Relaxed structures: I4/mmm Ca2ZnN2(001) on P2/c ScNbO4(010)

2 cells of Ca2ZnN2(001) on 1 of ScNbO4(010), with [110] along [100]; the film is strained by +1.1% and −4.6% in the plane and +0.8% along its normal. The learned potential PET-MAD placed the film on the substrate, for up to three pairs of terminations. DFT then relaxed up to 6 Å on each side of the interface, with the rest of the substrate held and the rest of the film rigid, and the same atoms of each slab alone.

The interface (16 Ca, 16 N, 8 Nb, 32 O, 8 Sc and 8 Zn atoms), relaxed in r2SCAN+rVV10:
88
Lattice="4.8177 0 0 0.1017 5.0879 0 0 0 60.48" pbc="T T F"
O 3.614 2.811 7.028
O 1.344 4.837 7.027
Sc 4.837 1.281 7.68
Nb 2.477 3.823 8.088
O 3.496 0.254 8.663
O 1.362 2.305 8.667
O 3.542 2.808 9.8
O 1.423 4.832 9.8
Nb 2.436 1.275 10.307
Sc 0.078 3.816 10.995
O 3.683 0.456 11.436
O 1.183 2.088 11.436
O 3.739 3.017 12.689
O 1.231 4.614 12.689
Sc 0.025 1.272 13.083
Nb 2.485 3.816 13.839
O 3.47 0.313 14.287
O 1.399 2.231 14.287
O 3.521 2.857 15.478
O 1.45 4.775 15.478
Nb 2.434 1.272 15.925
Sc 0.076 3.816 16.681
O 3.688 0.473 17.076
O 1.181 2.071 17.076
O 3.739 3.017 18.361
O 1.231 4.614 18.361
Sc 0.025 1.272 18.756
Nb 2.485 3.816 19.512
O 3.47 0.313 19.959
O 1.399 2.231 19.959
O 3.521 2.857 21.151
O 1.45 4.775 21.151
Nb 2.434 1.272 21.598
Sc 0.076 3.816 22.354
O 3.688 0.473 22.748
O 1.181 2.071 22.748
O 1.246 4.617 24.027
O 3.759 3.026 24.061
Sc 0.028 1.272 24.414
Nb 2.476 3.822 25.194
O 3.472 0.325 25.614
O 1.433 2.215 25.573
O 1.432 4.74 26.835
O 3.53 2.876 26.93
Nb 2.45 1.274 27.238
Sc 0.123 3.848 28.088
O 1.162 2.065 28.314
O 3.51 0.319 28.431
Ca 0.145 1.394 30.281
N 0.244 3.929 30.276
Ca 2.646 4.057 30.348
N 2.571 1.44 30.91
Zn 0.25 3.915 32.195
Zn 2.591 1.424 32.676
N 0.246 3.933 34.02
Ca 0.193 1.389 34.509
N 2.603 1.391 34.487
Ca 2.655 3.94 34.513
Ca 2.604 1.391 36.744
Ca 0.246 3.935 36.744
N 0.195 1.39 36.972
N 2.655 3.934 36.972
Zn 0.195 1.39 38.798
Zn 2.654 3.934 38.798
N 0.195 1.391 40.625
N 2.655 3.935 40.625
Ca 2.604 1.391 40.85
Ca 0.246 3.935 40.85
Ca 0.195 1.391 43.058
Ca 2.655 3.935 43.058
N 2.604 1.39 43.285
N 0.246 3.934 43.285
Zn 2.603 1.39 45.112
Zn 0.245 3.934 45.112
N 2.604 1.391 46.938
N 0.246 3.935 46.938
Ca 0.195 1.391 47.163
Ca 2.655 3.935 47.163
Ca 2.604 1.391 49.348
Ca 0.246 3.935 49.348
N 0.196 1.388 49.565
N 2.655 3.932 49.565
Zn 0.196 1.394 51.385
Zn 2.656 3.938 51.385
N 0.196 1.396 53.211
N 2.655 3.94 53.211
Ca 2.606 1.397 53.481
Ca 0.248 3.941 53.481

The strained slab of I4/mmm Ca2ZnN2(001) alone (16 Ca, 16 N and 8 Zn atoms), relaxed in r2SCAN+rVV10:
40
Lattice="4.8177 0 0 0.1017 5.0879 0 0 0 38.4" pbc="T T F"
Ca 0.203 1.387 7.687
Ca 2.663 3.931 7.688
N 2.611 1.385 7.928
N 0.253 3.929 7.928
Zn 2.612 1.383 9.754
Zn 0.254 3.927 9.754
N 2.613 1.381 11.576
N 0.255 3.925 11.575
Ca 0.204 1.382 11.805
Ca 2.664 3.926 11.805
Ca 2.613 1.381 13.99
Ca 0.255 3.925 13.99
N 0.204 1.381 14.217
N 2.664 3.925 14.217
Zn 0.204 1.381 16.044
Zn 2.663 3.925 16.044
N 0.204 1.381 17.87
N 2.664 3.925 17.87
Ca 2.613 1.382 18.095
Ca 0.255 3.926 18.095
Ca 0.204 1.381 20.304
Ca 2.664 3.925 20.304
N 2.613 1.381 20.531
N 0.255 3.925 20.531
Zn 2.612 1.381 22.357
Zn 0.254 3.925 22.357
N 2.613 1.381 24.184
N 0.255 3.925 24.184
Ca 0.204 1.382 24.409
Ca 2.664 3.926 24.409
Ca 2.614 1.381 26.594
Ca 0.256 3.925 26.594
N 0.205 1.378 26.811
N 2.664 3.922 26.811
Zn 0.205 1.384 28.631
Zn 2.665 3.928 28.631
N 0.205 1.387 30.457
N 2.664 3.931 30.457
Ca 2.615 1.388 30.726
Ca 0.258 3.932 30.726
